Relaxed surfaces of Zr2TiN (P63/mmc)

Miller indices refer to the conventional cell with roughly a = 3.2 Å, c = 14.8 Å. A slab's termination, or an adsorbate's site, needn't be the most stable one. Unless it was free, the lattice is the bulk crystal's, which may come from another functional.

A (10-10) slab (8 N, 8 Ti and 16 Zr atoms), relaxed in RPBE:
32
Lattice="3.2268 0 0 0 15.2804 0 0 0 27.1094" pbc="T T F"
Ti 1.613 11.46 7.951
Zr 0 8.896 8.489
Zr 0 14.025 8.489
N 1.613 0.074 9.271
N 1.613 7.566 9.271
Ti 0 11.46 10.216
Zr 0 1.26 10.299
Zr 0 6.38 10.299
Zr 1.613 8.987 11.194
Zr 1.613 13.933 11.194
Ti 1.613 3.82 11.614
N 0 0.02 12.12
N 0 7.62 12.12
Ti 1.613 11.46 13.002
Zr 1.613 1.327 13.115
Zr 1.613 6.313 13.115
Zr 0 8.968 13.994
Zr 0 13.953 13.994
Ti 0 3.82 14.108
N 1.613 7.66 14.989
N 1.613 15.261 14.989
Ti 0 11.46 15.495
Zr 0 1.347 15.916
Zr 0 6.293 15.916
Zr 1.613 8.9 16.811
Zr 1.613 14.02 16.811
Ti 1.613 3.82 16.893
N 0 7.714 17.838
N 0 15.206 17.838
Zr 1.613 1.255 18.62
Zr 1.613 6.385 18.62
Ti 0 3.82 19.158

A (10-10) slab with H added as an adsorbate (1 H, 16 N, 16 Ti and 32 Zr atoms), relaxed in RPBE with the first 32 atoms held:
65
Lattice="6.4536 0 0 0 15.2804 0 0 0 27.1094" pbc="T T F"
Ti 1.613 11.46 6.701
Ti 4.84 11.46 6.701
Zr 0 8.896 7.239
Zr 3.227 8.896 7.239
Zr 0 14.025 7.239
Zr 3.227 14.025 7.239
N 1.613 0.074 8.021
N 4.84 0.074 8.021
N 1.613 7.566 8.021
N 4.84 7.566 8.021
Zr 0 1.26 9.049
Zr 3.227 1.26 9.049
Zr 0 6.38 9.049
Zr 3.227 6.38 9.049
Ti 0 11.46 8.966
Ti 3.227 11.46 8.966
Zr 1.613 8.987 9.944
Zr 4.84 8.987 9.944
Zr 1.613 13.933 9.944
Zr 4.84 13.933 9.944
Ti 1.613 3.82 10.364
Ti 4.84 3.82 10.364
N 0 0.02 10.87
N 3.227 0.02 10.87
N 0 7.62 10.87
N 3.227 7.62 10.87
Ti 1.613 11.46 11.752
Ti 4.84 11.46 11.752
Zr 1.613 1.327 11.865
Zr 4.84 1.327 11.865
Zr 1.613 6.313 11.865
Zr 4.84 6.313 11.865
Zr 0 8.967 12.747
Zr 3.225 8.973 12.742
Zr 3.225 13.947 12.74
Zr 0 13.952 12.746
Ti 6.442 3.817 12.82
Ti 3.255 3.82 12.872
N 1.605 7.664 13.739
N 4.846 7.667 13.737
N 1.606 15.255 13.742
N 4.845 15.252 13.741
Ti 0 11.458 14.245
Ti 3.225 11.457 14.248
Zr 3.227 1.307 14.66
Zr 6.45 1.353 14.685
Zr 3.226 6.332 14.654
Zr 6.449 6.276 14.679
Ti 1.715 3.816 15.54
Ti 4.725 3.817 15.587
Zr 1.609 8.901 15.569
Zr 4.842 8.907 15.564
Zr 1.613 14.005 15.562
Zr 4.839 13.998 15.558
N 3.228 7.722 16.593
N 6.45 7.707 16.594
N 3.228 15.197 16.58
N 6.449 15.166 16.594
Zr 1.605 1.223 17.385
Zr 4.845 1.215 17.387
Zr 1.619 6.376 17.364
Zr 4.83 6.386 17.371
Ti 0.015 3.752 17.658
Ti 3.179 3.805 17.904
H 0 1.97 18.598

A (10-10) slab with H added as an adsorbate (1 H, 16 N, 16 Ti and 32 Zr atoms), relaxed in RPBE with the first 32 atoms held:
65
Lattice="6.4536 0 0 0 15.2804 0 0 0 27.1094" pbc="T T F"
Ti 1.613 11.46 6.701
Ti 4.84 11.46 6.701
Zr 0 8.896 7.239
Zr 3.227 8.896 7.239
Zr 0 14.025 7.239
Zr 3.227 14.025 7.239
N 1.613 0.074 8.021
N 4.84 0.074 8.021
N 1.613 7.566 8.021
N 4.84 7.566 8.021
Zr 0 1.26 9.049
Zr 3.227 1.26 9.049
Zr 0 6.38 9.049
Zr 3.227 6.38 9.049
Ti 0 11.46 8.966
Ti 3.227 11.46 8.966
Zr 1.613 8.987 9.944
Zr 4.84 8.987 9.944
Zr 1.613 13.933 9.944
Zr 4.84 13.933 9.944
Ti 1.613 3.82 10.364
Ti 4.84 3.82 10.364
N 0 0.02 10.87
N 3.227 0.02 10.87
N 0 7.62 10.87
N 3.227 7.62 10.87
Ti 1.613 11.46 11.752
Ti 4.84 11.46 11.752
Zr 1.613 1.327 11.865
Zr 4.84 1.327 11.865
Zr 1.613 6.313 11.865
Zr 4.84 6.313 11.865
Zr 0 8.97 12.744
Zr 3.226 8.97 12.744
Zr 0 13.95 12.744
Zr 3.226 13.95 12.744
Ti 0.008 3.82 12.854
Ti 3.22 3.82 12.856
N 1.613 7.67 13.749
N 4.84 7.659 13.738
N 1.613 15.251 13.749
N 4.84 15.261 13.738
Ti 0.039 11.46 14.259
Ti 3.187 11.46 14.258
Zr 0.002 1.345 14.668
Zr 3.224 1.343 14.668
Zr 0.002 6.296 14.668
Zr 3.224 6.297 14.668
H 1.614 11.46 15.505
Ti 1.616 3.82 15.636
Ti 4.837 3.82 15.624
Zr 1.613 8.92 15.559
Zr 4.84 8.897 15.553
Zr 1.613 14.001 15.559
Zr 4.84 14.024 15.553
N 3.228 7.72 16.584
N 6.451 7.72 16.583
N 3.228 15.2 16.584
N 6.451 15.201 16.583
Zr 1.613 1.244 17.37
Zr 4.84 1.255 17.371
Zr 1.613 6.396 17.37
Zr 4.84 6.385 17.371
Ti 3.231 3.82 17.898
Ti 6.45 3.82 17.894

A (10-10) slab with OH added as an adsorbate (1 H, 16 N, 1 O, 16 Ti and 32 Zr atoms), relaxed in RPBE with the first 32 atoms held:
66
Lattice="6.4536 0 0 0 15.2804 0 0 0 27.1094" pbc="T T F"
Ti 1.613 11.46 6.701
Ti 4.84 11.46 6.701
Zr 0 8.896 7.239
Zr 3.227 8.896 7.239
Zr 0 14.025 7.239
Zr 3.227 14.025 7.239
N 1.613 0.074 8.021
N 4.84 0.074 8.021
N 1.613 7.566 8.021
N 4.84 7.566 8.021
Zr 0 1.26 9.049
Zr 3.227 1.26 9.049
Zr 0 6.38 9.049
Zr 3.227 6.38 9.049
Ti 0 11.46 8.966
Ti 3.227 11.46 8.966
Zr 1.613 8.987 9.944
Zr 4.84 8.987 9.944
Zr 1.613 13.933 9.944
Zr 4.84 13.933 9.944
Ti 1.613 3.82 10.364
Ti 4.84 3.82 10.364
N 0 0.02 10.87
N 3.227 0.02 10.87
N 0 7.62 10.87
N 3.227 7.62 10.87
Ti 1.613 11.46 11.752
Ti 4.84 11.46 11.752
Zr 1.613 1.327 11.865
Zr 4.84 1.327 11.865
Zr 1.613 6.313 11.865
Zr 4.84 6.313 11.865
Zr 0.001 8.967 12.748
Zr 3.225 8.967 12.748
Zr 0 13.951 12.745
Zr 3.227 13.951 12.745
Ti 0.017 3.821 12.86
Ti 3.21 3.821 12.86
N 1.613 7.667 13.737
N 4.84 7.662 13.743
N 1.613 15.255 13.741
N 4.84 15.261 13.745
Ti 0.008 11.462 14.251
Ti 3.219 11.462 14.251
Zr 0.002 1.351 14.662
Zr 3.225 1.351 14.662
Zr 0.003 6.296 14.668
Zr 3.223 6.296 14.668
Ti 1.613 3.787 15.637
Ti 4.84 3.839 15.579
Zr 1.613 8.913 15.564
Zr 4.84 8.917 15.56
Zr 1.613 14.025 15.561
Zr 4.84 14.024 15.568
N 3.246 7.724 16.589
N 6.435 7.724 16.589
N 3.232 15.229 16.585
N 6.449 15.229 16.585
Zr 4.84 1.299 17.337
Zr 1.613 6.375 17.321
Zr 1.613 1.248 17.391
Zr 4.84 6.389 17.403
Ti 3.272 3.892 17.935
Ti 6.409 3.892 17.935
O 4.84 4.65 19.097
H 4.84 4.85 20.048

A (10-10) slab with OH added as an adsorbate (1 H, 16 N, 1 O, 16 Ti and 32 Zr atoms), relaxed in RPBE with the first 32 atoms held:
66
Lattice="6.4536 0 0 0 15.2804 0 0 0 27.1094" pbc="T T F"
Ti 1.613 11.46 6.701
Ti 4.84 11.46 6.701
Zr 0 8.896 7.239
Zr 3.227 8.896 7.239
Zr 0 14.025 7.239
Zr 3.227 14.025 7.239
N 1.613 0.074 8.021
N 4.84 0.074 8.021
N 1.613 7.566 8.021
N 4.84 7.566 8.021
Zr 0 1.26 9.049
Zr 3.227 1.26 9.049
Zr 0 6.38 9.049
Zr 3.227 6.38 9.049
Ti 0 11.46 8.966
Ti 3.227 11.46 8.966
Zr 1.613 8.987 9.944
Zr 4.84 8.987 9.944
Zr 1.613 13.933 9.944
Zr 4.84 13.933 9.944
Ti 1.613 3.82 10.364
Ti 4.84 3.82 10.364
N 0 0.02 10.87
N 3.227 0.02 10.87
N 0 7.62 10.87
N 3.227 7.62 10.87
Ti 1.613 11.46 11.752
Ti 4.84 11.46 11.752
Zr 1.613 1.327 11.865
Zr 4.84 1.327 11.865
Zr 1.613 6.313 11.865
Zr 4.84 6.313 11.865
Zr 0 8.967 12.745
Zr 3.227 8.974 12.74
Zr 3.227 13.946 12.737
Zr 0 13.953 12.744
Ti 0 3.819 12.82
Ti 3.224 3.821 12.877
N 1.605 7.67 13.737
N 4.849 7.669 13.737
N 1.605 15.251 13.741
N 4.849 15.251 13.741
Ti 0 11.462 14.244
Ti 3.227 11.462 14.249
Zr 3.227 1.292 14.645
Zr 0 1.35 14.688
Zr 0.001 6.284 14.692
Zr 3.227 6.345 14.663
Ti 1.746 3.811 15.545
Ti 4.708 3.813 15.541
Zr 1.61 8.923 15.56
Zr 4.844 8.923 15.56
Zr 1.615 13.996 15.556
Zr 4.839 13.997 15.557
N 0 7.742 16.598
N 3.227 7.75 16.591
N 0.001 15.176 16.581
N 3.227 15.206 16.582
Zr 1.622 1.226 17.387
Zr 4.832 1.227 17.386
Zr 1.619 6.416 17.38
Zr 4.835 6.416 17.38
Ti 6.452 3.843 17.62
Ti 3.231 3.878 17.854
O 0.002 2.031 18.806
H 0 2.117 19.772

A (10-10) slab with OH added as an adsorbate (1 H, 16 N, 1 O, 16 Ti and 32 Zr atoms), relaxed in RPBE with the first 32 atoms held:
66
Lattice="6.4536 0 0 0 15.2804 0 0 0 27.1094" pbc="T T F"
Ti 1.613 11.46 6.701
Ti 4.84 11.46 6.701
Zr 0 8.896 7.239
Zr 3.227 8.896 7.239
Zr 0 14.025 7.239
Zr 3.227 14.025 7.239
N 1.613 0.074 8.021
N 4.84 0.074 8.021
N 1.613 7.566 8.021
N 4.84 7.566 8.021
Zr 0 1.26 9.049
Zr 3.227 1.26 9.049
Zr 0 6.38 9.049
Zr 3.227 6.38 9.049
Ti 0 11.46 8.966
Ti 3.227 11.46 8.966
Zr 1.613 8.987 9.944
Zr 4.84 8.987 9.944
Zr 1.613 13.933 9.944
Zr 4.84 13.933 9.944
Ti 1.613 3.82 10.364
Ti 4.84 3.82 10.364
N 0 0.02 10.87
N 3.227 0.02 10.87
N 0 7.62 10.87
N 3.227 7.62 10.87
Ti 1.613 11.46 11.752
Ti 4.84 11.46 11.752
Zr 1.613 1.327 11.865
Zr 4.84 1.327 11.865
Zr 1.613 6.313 11.865
Zr 4.84 6.313 11.865
Zr 0 8.968 12.746
Zr 3.226 8.968 12.746
Zr 0 13.953 12.746
Zr 3.226 13.953 12.746
Ti 0.018 3.82 12.855
Ti 3.209 3.82 12.857
N 1.613 7.666 13.739
N 4.84 7.663 13.744
N 1.613 15.255 13.739
N 4.84 15.258 13.744
Ti 0.01 11.46 14.25
Ti 3.216 11.46 14.251
Zr 3.227 1.349 14.666
Zr 0 1.351 14.666
Zr 0 6.289 14.666
Zr 3.227 6.291 14.666
Ti 1.616 3.82 15.628
Ti 4.837 3.82 15.567
Zr 1.613 8.894 15.565
Zr 4.84 8.911 15.562
Zr 1.613 14.026 15.565
Zr 4.84 14.01 15.562
N 3.241 7.703 16.587
N 6.439 7.703 16.586
N 3.241 15.218 16.587
N 6.439 15.218 16.586
Zr 1.613 1.258 17.367
Zr 4.841 1.279 17.351
Zr 1.613 6.382 17.367
Zr 4.841 6.362 17.351
Ti 3.255 3.82 17.937
Ti 6.426 3.82 17.934
O 4.841 3.82 19.23
H 4.841 3.82 20.202
